Relaxed structures: Fm-3m Pt(100) on Ia-3d Y3Al5O12(100)

18 cells of Pt(100) on 1 of Y3Al5O12(100), with [010] along [001]; the film is strained by +1.5% and +1.5% in the plane and −2.4% along its normal. The learned potential PET-MAD placed the film on the substrate, for up to three pairs of terminations. DFT then relaxed up to 6 Å on each side of the interface, with the rest of the substrate held and the rest of the film rigid, and the same atoms of each slab alone.

The interface (Al70O168Pt108Y42), relaxed in r2SCAN+rVV10:
388
Lattice="11.9803 0 0 0 11.9803 0 0 0 46.08" pbc="T T F"
O 3.439 8.163 6.87
Y 3.051 6.218 7.151
O 6.467 0.231 7.41
O 0.71 5.678 7.457
O 5.258 6.114 7.517
Al 8.243 7.058 7.526
O 7.055 8.278 7.79
O 9.736 7.795 7.965
O 10.672 3.393 8.116
O 8.181 5.45 8.069
O 1.259 9.338 8.052
O 4.756 2.677 8.212
Al 3.095 9.035 8.349
O 2.216 1.452 8.364
Al 6.03 1.472 8.479
Y 6.052 10.543 8.547
O 3.797 10.694 8.463
Al 11.917 4.566 8.591
Al 5.759 7.373 8.626
Y 0.175 7.465 8.612
Y 5.931 4.468 8.73
Y 0.064 1.6 8.801
O 7.38 2.679 8.897
Al 9.174 2.773 8.872
Al 3.051 2.941 8.875
O 9.759 1.133 9.038
O 3.469 4.728 8.991
Al 9.351 9.175 9.041
O 2.385 7.197 9.088
O 8.444 10.629 9.075
O 1.111 3.478 9.359
O 4.723 8.543 9.364
Al 0.687 10.15 9.435
O 11.034 9.409 9.565
O 11.26 5.708 9.829
Y 3.119 0.079 9.938
O 5.476 0.472 9.892
O 6.52 6.376 9.933
O 0.582 11.776 9.908
Al 9.02 11.941 10.087
Al 2.938 5.939 10.167
Y 8.964 5.95 10.184
O 9.313 3.623 10.489
O 8.681 8.306 10.491
O 2.216 9.74 10.451
O 3.353 2.392 10.568
O 11.594 1.82 11.113
O 5.647 4.16 11.064
O 0.379 7.727 11.147
O 6.375 10.197 11.059
O 7.821 0.639 11.268
O 1.749 5.366 11.344
O 4.16 6.527 11.313
O 10.181 11.38 11.338
Al 5.993 0 11.623
Y 4.468 9.026 11.575
Al 0 0.039 11.716
Y 1.491 2.988 11.718
Al 4.508 2.977 11.727
Y 7.472 2.958 11.737
Al 10.475 3.022 11.71
Al 5.955 6.003 11.668
Al 11.968 5.985 11.675
Al 7.481 8.982 11.674
Y 10.499 8.947 11.816
Al 1.444 8.953 11.804
O 7.78 5.383 12.043
O 4.196 11.361 12.008
O 1.763 0.623 12.087
O 10.187 6.591 12.064
O 5.641 1.784 12.348
O 11.581 4.232 12.308
O 6.319 7.794 12.287
O 0.322 10.181 12.367
O 9.354 2.389 12.901
O 3.363 3.601 12.901
O 2.627 8.379 12.901
O 8.617 9.591 12.901
Al 2.995 0 13.186
Y 8.985 0 13.186
Y 2.995 5.99 13.186
Al 8.985 5.99 13.186
O 11.374 0.368 13.471
O 5.384 5.622 13.471
O 0.606 6.359 13.471
O 6.596 11.612 13.471
O 1.213 2.627 14.078
O 7.203 3.363 14.078
O 10.768 8.617 14.078
O 4.777 9.354 14.078
O 3.601 1.213 14.315
O 9.591 4.777 14.315
O 8.379 7.203 14.315
O 2.389 10.768 14.315
Al 0 1.498 14.684
Y 5.99 1.498 14.684
Al 2.995 2.995 14.684
Al 8.985 2.995 14.684
Y 0 4.493 14.684
Al 5.99 4.493 14.684
Al 0 7.488 14.684
Y 5.99 7.488 14.684
Al 2.995 8.985 14.684
Al 8.985 8.985 14.684
Y 0 10.483 14.684
Al 5.99 10.483 14.684
O 8.379 1.213 15.052
O 2.389 4.777 15.052
O 3.601 7.203 15.052
O 9.591 10.768 15.052
O 10.768 2.627 15.289
O 4.777 3.363 15.289
O 1.213 8.617 15.289
O 7.203 9.354 15.289
O 0.606 0.368 15.896
O 6.596 5.622 15.896
O 11.374 6.359 15.896
O 5.384 11.612 15.896
Y 2.995 0 16.181
Al 8.985 0 16.181
Al 2.995 5.99 16.181
Y 8.985 5.99 16.181
O 2.627 2.389 16.466
O 8.617 3.601 16.466
O 9.354 8.379 16.466
O 3.363 9.591 16.466
O 6.359 1.782 17.073
O 0.368 4.208 17.073
O 5.622 7.772 17.073
O 11.612 10.198 17.073
O 10.198 0.606 17.31
O 4.208 5.384 17.31
O 1.782 6.596 17.31
O 7.772 11.374 17.31
Al 0 0 17.678
Al 5.99 0 17.678
Al 1.498 2.995 17.678
Y 4.493 2.995 17.678
Al 7.488 2.995 17.678
Y 10.483 2.995 17.678
Al 0 5.99 17.678
Al 5.99 5.99 17.678
Y 1.498 8.985 17.678
Al 4.493 8.985 17.678
Y 7.488 8.985 17.678
Al 10.483 8.985 17.678
O 4.208 0.606 18.047
O 10.198 5.384 18.047
O 7.772 6.596 18.047
O 1.782 11.374 18.047
O 0.368 1.782 18.284
O 6.359 4.208 18.284
O 11.612 7.772 18.284
O 5.622 10.198 18.284
O 8.617 2.389 18.891
O 2.627 3.601 18.891
O 3.363 8.379 18.891
O 9.354 9.591 18.891
Al 2.995 0 19.176
Y 8.985 0 19.176
Y 2.995 5.99 19.176
Al 8.985 5.99 19.176
O 6.596 0.368 19.461
O 0.606 5.622 19.461
O 5.384 6.359 19.461
O 11.374 11.612 19.461
O 4.777 2.627 20.068
O 10.768 3.363 20.068
O 7.203 8.617 20.068
O 1.213 9.354 20.068
O 2.389 1.213 20.305
O 8.379 4.777 20.305
O 9.591 7.203 20.305
O 3.601 10.768 20.305
Y 0 1.498 20.674
Al 5.99 1.498 20.674
Al 2.995 2.995 20.674
Al 8.985 2.995 20.674
Al 0 4.493 20.674
Y 5.99 4.493 20.674
Y 0 7.488 20.674
Al 5.99 7.488 20.674
Al 2.995 8.985 20.674
Al 8.985 8.985 20.674
Al 0 10.483 20.674
Y 5.99 10.483 20.674
O 9.591 1.213 21.042
O 3.601 4.777 21.042
O 2.389 7.203 21.042
O 8.379 10.768 21.042
O 7.203 2.627 21.279
O 1.213 3.363 21.279
O 4.777 8.617 21.279
O 10.768 9.354 21.279
O 5.384 0.368 21.886
O 11.374 5.622 21.886
O 6.596 6.359 21.886
O 0.606 11.612 21.886
Y 2.995 0 22.171
Al 8.985 0 22.171
Al 2.995 5.99 22.171
Y 8.985 5.99 22.171
O 3.363 2.389 22.456
O 9.354 3.601 22.456
O 8.617 8.379 22.456
O 2.627 9.591 22.456
O 5.616 4.218 23.045
O 0.348 7.774 23.035
O 11.639 1.773 23.052
O 6.337 10.193 23.059
O 7.742 0.593 23.263
O 1.789 5.366 23.295
O 4.198 6.6 23.324
O 10.209 11.397 23.315
Al 4.489 3.011 23.65
Y 7.461 2.971 23.625
Al 10.491 2.972 23.631
Al 0.019 5.972 23.644
Al 1.483 8.976 23.626
Y 4.495 8.975 23.647
Y 10.469 9.005 23.649
Al 0.033 0.006 23.7
Al 5.955 0.014 23.676
Y 1.502 2.991 23.656
Al 5.975 5.995 23.676
Al 7.477 8.984 23.659
O 7.756 5.37 24.043
O 1.807 0.583 24.079
O 10.199 6.555 24.06
O 4.18 11.382 24.089
O 5.608 1.803 24.255
O 11.604 4.178 24.281
O 6.364 7.772 24.292
O 0.391 10.191 24.275
O 9.316 2.326 24.758
O 3.36 3.671 24.834
O 2.608 8.355 24.833
O 8.617 9.613 24.831
Y 8.915 11.951 25.145
Al 8.959 5.971 25.188
Al 3.006 0.031 25.305
Y 3.007 6.005 25.315
O 0.652 6.335 25.373
O 6.583 11.67 25.437
O 11.458 0.353 25.511
O 5.386 5.638 25.473
O 10.773 8.653 25.975
O 4.732 9.389 26.003
O 1.244 2.531 26.115
O 7.191 3.28 26.086
O 3.649 1.337 26.26
O 8.435 7.222 26.299
O 9.439 4.725 26.354
Al 9.016 2.912 26.456
Al 3.003 3.008 26.514
Al 11.959 7.482 26.489
Al 2.985 8.972 26.501
O 2.38 10.746 26.453
Al 6.036 4.489 26.64
Y 11.956 4.451 26.611
Al 8.946 9.018 26.642
Y 11.959 10.447 26.624
Al 5.969 10.488 26.597
Y 5.863 1.476 26.739
Y 6.052 7.514 26.693
Al 11.961 1.489 26.791
O 9.632 10.763 26.932
O 8.5 1.216 27.008
O 10.721 2.687 27.015
O 2.284 4.677 26.991
O 3.704 7.395 27.14
O 1.242 8.539 27.111
O 7.183 9.367 27.081
O 4.71 3.471 27.238
O 11.224 6.353 27.572
O 6.832 5.604 27.733
O 5.375 11.588 27.785
Al 9.453 0.132 28.077
Y 9.113 6.077 28.214
O 9.37 8.43 28.404
Pt 2.231 11.102 28.679
Pt 11.914 0.302 28.964
Pt 2.259 4.757 29.07
Pt 3.487 7.147 29.224
Pt 1.152 8.727 29.232
Pt 4.569 3.538 29.405
Pt 4.444 0.082 29.541
Pt 2.2 1.972 29.547
Pt 11.957 6.349 29.501
Pt 5.951 5.926 29.597
Pt 10.376 9.79 29.683
Pt -0.001 3.665 29.807
Pt 7.875 7.958 29.834
Pt 6.435 1.775 29.878
Pt 10.011 1.856 29.88
Pt 8.175 3.769 29.858
Pt 6.157 9.927 29.855
Pt 8.188 11.729 30.037
Pt 2.212 11.7 31.186
Pt 10.31 7.69 31.425
Pt 2.208 3.874 31.544
Pt 4.126 5.816 31.473
Pt 8.197 5.869 31.516
Pt 2.181 7.744 31.471
Pt 4.043 9.736 31.485
Pt 0.338 9.77 31.492
Pt 0.262 1.67 31.571
Pt 4.131 1.837 31.565
Pt 6.118 3.895 31.631
Pt 6.044 7.813 31.59
Pt 10.367 11.678 31.598
Pt 10.14 3.904 31.675
Pt 8.271 9.742 31.75
Pt 8.209 1.808 31.844
Pt 0.268 5.751 31.842
Pt 6.092 11.783 31.764
Pt 10.241 1.734 33.536
Pt 2.188 1.774 33.481
Pt 6.126 1.81 33.547
Pt 4.157 3.799 33.52
Pt 8.149 3.866 33.543
Pt 6.129 5.839 33.522
Pt 10.155 5.835 33.549
Pt 0.236 7.811 33.531
Pt 4.136 7.804 33.503
Pt 8.184 7.759 33.521
Pt 6.133 9.749 33.542
Pt 10.254 9.738 33.525
Pt 2.203 9.79 33.465
Pt 0.292 11.728 33.49
Pt 4.079 11.77 33.509
Pt 0.189 3.724 33.554
Pt 2.261 5.796 33.554
Pt 8.185 11.733 33.58
Pt 0.187 1.789 35.439
Pt 4.18 1.789 35.439
Pt 8.174 1.789 35.439
Pt 2.183 3.786 35.439
Pt 6.177 3.786 35.439
Pt 10.17 3.786 35.439
Pt 0.187 5.783 35.439
Pt 4.18 5.783 35.439
Pt 8.174 5.783 35.439
Pt 2.183 7.78 35.439
Pt 6.177 7.78 35.439
Pt 10.17 7.78 35.439
Pt 0.187 9.776 35.439
Pt 4.18 9.776 35.439
Pt 8.174 9.776 35.439
Pt 2.183 11.773 35.439
Pt 6.177 11.773 35.439
Pt 10.17 11.773 35.439
Pt 2.185 1.789 37.352
Pt 6.178 1.789 37.352
Pt 10.172 1.789 37.352
Pt 0.188 3.786 37.352
Pt 4.181 3.786 37.352
Pt 8.175 3.786 37.352
Pt 2.185 5.782 37.352
Pt 6.178 5.782 37.352
Pt 10.172 5.782 37.352
Pt 0.188 7.779 37.352
Pt 4.181 7.779 37.352
Pt 8.175 7.779 37.352
Pt 2.185 9.776 37.352
Pt 6.178 9.776 37.352
Pt 10.172 9.776 37.352
Pt 0.188 11.772 37.352
Pt 4.181 11.772 37.352
Pt 8.175 11.772 37.352
Pt 0.188 1.79 39.218
Pt 4.181 1.79 39.218
Pt 8.175 1.79 39.218
Pt 2.185 3.786 39.218
Pt 6.178 3.786 39.218
Pt 10.172 3.786 39.218
Pt 0.188 5.783 39.218
Pt 4.181 5.783 39.218
Pt 8.175 5.783 39.218
Pt 2.185 7.78 39.218
Pt 6.178 7.78 39.218
Pt 10.172 7.78 39.218
Pt 0.188 9.777 39.218
Pt 4.181 9.777 39.218
Pt 8.175 9.777 39.218
Pt 2.185 11.773 39.218
Pt 6.178 11.773 39.218
Pt 10.172 11.773 39.218

The strained slab of Fm-3m Pt(100) alone (Pt108), relaxed in r2SCAN+rVV10:
108
Lattice="11.9803 0 0 0 11.9803 0 0 0 23.04" pbc="T T F"
Pt 2.157 1.769 6.812
Pt 6.152 1.77 6.812
Pt 10.145 1.77 6.812
Pt 0.161 3.766 6.813
Pt 4.154 3.767 6.812
Pt 8.149 3.767 6.812
Pt 2.159 5.763 6.812
Pt 6.152 5.764 6.812
Pt 10.146 5.762 6.812
Pt 0.162 7.759 6.812
Pt 4.155 7.76 6.812
Pt 8.148 7.761 6.812
Pt 2.158 9.756 6.812
Pt 6.151 9.757 6.812
Pt 10.144 9.757 6.812
Pt 0.161 11.754 6.812
Pt 4.154 11.753 6.812
Pt 8.148 11.753 6.812
Pt 0.161 1.769 8.681
Pt 4.154 1.77 8.68
Pt 8.148 1.77 8.68
Pt 2.158 3.766 8.68
Pt 6.151 3.767 8.68
Pt 10.145 3.766 8.681
Pt 0.161 5.763 8.68
Pt 4.155 5.763 8.68
Pt 8.148 5.763 8.68
Pt 2.158 7.76 8.68
Pt 6.151 7.76 8.68
Pt 10.145 7.76 8.68
Pt 0.161 9.756 8.68
Pt 4.154 9.757 8.681
Pt 8.147 9.757 8.681
Pt 2.157 11.753 8.68
Pt 6.151 11.754 8.68
Pt 10.144 11.753 8.681
Pt 2.157 1.769 10.576
Pt 6.15 1.77 10.576
Pt 10.144 1.769 10.576
Pt 0.16 3.766 10.576
Pt 4.154 3.766 10.576
Pt 8.147 3.766 10.576
Pt 2.157 5.763 10.576
Pt 6.151 5.763 10.576
Pt 10.144 5.763 10.576
Pt 0.16 7.759 10.576
Pt 4.154 7.76 10.576
Pt 8.148 7.76 10.576
Pt 2.157 9.756 10.576
Pt 6.15 9.756 10.576
Pt 10.144 9.756 10.576
Pt 0.16 11.753 10.576
Pt 4.154 11.753 10.576
Pt 8.147 11.753 10.576
Pt 0.16 1.769 12.476
Pt 4.154 1.769 12.476
Pt 8.147 1.769 12.476
Pt 2.157 3.766 12.476
Pt 6.15 3.766 12.476
Pt 10.144 3.766 12.476
Pt 0.16 5.763 12.476
Pt 4.154 5.763 12.476
Pt 8.147 5.763 12.476
Pt 2.157 7.76 12.476
Pt 6.15 7.76 12.476
Pt 10.144 7.76 12.476
Pt 0.16 9.756 12.476
Pt 4.154 9.756 12.476
Pt 8.147 9.756 12.476
Pt 2.157 11.753 12.476
Pt 6.15 11.753 12.476
Pt 10.144 11.753 12.476
Pt 2.158 1.769 14.389
Pt 6.152 1.769 14.389
Pt 10.145 1.769 14.389
Pt 0.161 3.766 14.389
Pt 4.155 3.766 14.389
Pt 8.148 3.766 14.389
Pt 2.158 5.762 14.389
Pt 6.152 5.762 14.389
Pt 10.145 5.762 14.389
Pt 0.161 7.759 14.389
Pt 4.155 7.759 14.389
Pt 8.148 7.759 14.389
Pt 2.158 9.756 14.389
Pt 6.152 9.756 14.389
Pt 10.145 9.756 14.389
Pt 0.161 11.752 14.389
Pt 4.155 11.752 14.389
Pt 8.148 11.752 14.389
Pt 0.161 1.77 16.254
Pt 4.155 1.77 16.254
Pt 8.148 1.77 16.254
Pt 2.158 3.766 16.254
Pt 6.152 3.766 16.254
Pt 10.145 3.766 16.254
Pt 0.161 5.763 16.254
Pt 4.155 5.763 16.254
Pt 8.148 5.763 16.254
Pt 2.158 7.76 16.254
Pt 6.152 7.76 16.254
Pt 10.145 7.76 16.254
Pt 0.161 9.757 16.254
Pt 4.155 9.757 16.254
Pt 8.148 9.757 16.254
Pt 2.158 11.753 16.254
Pt 6.152 11.753 16.254
Pt 10.145 11.753 16.254
